Relaxed surfaces of IrGa5Si3O15 (P21/m)

Miller indices refer to the conventional cell with roughly a = 7.8 Å, b = 6.0 Å, c = 12.0 Å, beta = 100.3°. A slab's termination, or an adsorbate's site, needn't be the most stable one. Unless it was free, the lattice is the bulk crystal's, which may come from another functional.

A (001) slab (10 Ga, 2 Ir, 30 O and 6 Si atoms), relaxed in r2SCAN:
48
Lattice="6.0107 0 0 0 7.6961 0 0 0 26.6002" pbc="T T F"
O 3.134 6.538 7.22
O 5.882 6.538 7.22
Si 4.508 6.348 8.037
Ga 1.503 6.472 8.001
O 4.508 4.736 8.596
O 1.503 4.725 8.782
O 1.503 0.023 9.349
Ga 3.033 3.813 9.443
Ga 5.983 3.813 9.443
O 4.508 7.18 9.418
O 4.508 2.575 9.731
O 1.503 2.614 9.97
Ga 4.508 0.874 10.503
Si 1.503 1.058 10.525
O 3.138 4.721 11.195
O 5.878 4.721 11.195
O 0.145 0.932 11.461
O 2.861 0.932 11.461
Si 4.508 5.115 12.035
Ga 1.503 4.775 12.164
O 4.508 6.743 12.287
O 1.503 6.369 12.995
O 1.503 3.281 13.144
Ir 0 0 13.3
Ir 3.005 0 13.3
O 4.508 4.415 13.456
O 4.508 1.327 13.605
O 1.503 0.953 14.314
Ga 4.508 2.921 14.436
Si 1.503 2.581 14.566
O 3.15 6.764 15.139
O 5.866 6.764 15.139
O 0.133 2.975 15.405
O 2.873 2.975 15.405
Si 4.508 6.638 16.075
Ga 1.503 6.822 16.097
O 4.508 5.082 16.63
O 1.503 5.121 16.869
O 1.503 0.516 17.182
Ga 0.028 3.883 17.158
Ga 2.978 3.883 17.158
O 4.508 7.673 17.251
O 4.508 2.972 17.819
O 1.503 2.96 18.004
Ga 4.508 1.224 18.599
Si 1.503 1.348 18.563
O 0.129 1.158 19.38
O 2.876 1.158 19.38
